Relaxed crystal structures

BiSc6Se3 (P21/m), relaxed in r2SCAN:
{"group": "P2_1/m", "cell": {"a": 11.317, "b": 3.875, "c": 11.498, "beta": 115.76}, "sites": [["Bi", "2e", 0.0794, 0.25, 0.2261], ["Sc", "2e", 0.1002, 0.25, 0.9656], ["Sc", "2e", 0.363, 0.25, 0.5107], ["Sc", "2e", 0.4467, 0.25, 0.0857], ["Sc", "2e", 0.7121, 0.25, 0.7466], ["Sc", "2e", 0.7916, 0.25, 0.2269], ["Sc", "2e", 0.9314, 0.25, 0.5833], ["Se", "2e", 0.1754, 0.25, 0.5965], ["Se", "2e", 0.4741, 0.25, 0.3377], ["Se", "2e", 0.7248, 0.25, 0.977]]}

Ca2Bi2Se5 (P-3m1), relaxed in r2SCAN:
{"group": "P-3m1", "cell": {"a": 4.183, "c": 16.98}, "sites": [["Ca", "2d", "1/3", "2/3", 0.1011], ["Bi", "2c", 0, 0, 0.3176], ["Se", "1a", 0, 0, 0], ["Se", "2d", "1/3", "2/3", 0.4074], ["Se", "2d", "1/3", "2/3", 0.7987]]}

BiScSe3 (P21/m), relaxed in r2SCAN:
{"group": "P2_1/m", "cell": {"a": 6.754, "b": 3.997, "c": 10.742, "beta": 102.19}, "sites": [["Bi", "2e", 0.14, 0.25, 0.1542], ["Sc", "2e", 0.2647, 0.25, 0.5146], ["Se", "2e", 0.5274, 0.25, 0.3509], ["Se", "2e", 0.7323, 0.25, 0.9923], ["Se", "2e", 0.9527, 0.25, 0.6353]]}

Pb4Bi2Se7 (R-3m), relaxed in r2SCAN:
{"group": "R-3m", "cell": {"a": 4.282, "c": 73.086}, "sites": [["Pb", "6c", 0, 0, 0.075], ["Pb", "6c", 0, 0, 0.3084], ["Bi", "6c", 0, 0, 0.4592], ["Se", "3a", 0, 0, 0], ["Se", "6c", 0, 0, 0.1459], ["Se", "6c", 0, 0, 0.2336], ["Se", "6c", 0, 0, 0.3832]]}

Bi2SnSe4 (R-3m), relaxed in r2SCAN:
{"group": "R-3m", "cell": {"a": 4.188, "c": 40.694}, "sites": [["Bi", "6c", 0, 0, 0.4248], ["Sn", "3a", 0, 0, 0], ["Se", "6c", 0, 0, 0.1289], ["Se", "6c", 0, 0, 0.29]]}

Bi2Se3 (R-3m), relaxed in r2SCAN:
{"group": "R-3m", "cell": {"a": 4.164, "c": 30.279}, "sites": [["Se", "3a", 0, 0, 0], ["Bi", "6c", 0, 0, 0.3975], ["Se", "6c", 0, 0, 0.2181]]}

Bi2Se3 (R-3m), relaxed in SCAN:
{"group": "R-3m", "cell": {"a": 4.157, "c": 29.814}, "sites": [["Se", "3a", 0, 0, 0], ["Bi", "6c", 0, 0, 0.3984], ["Se", "6c", 0, 0, 0.2161]]}
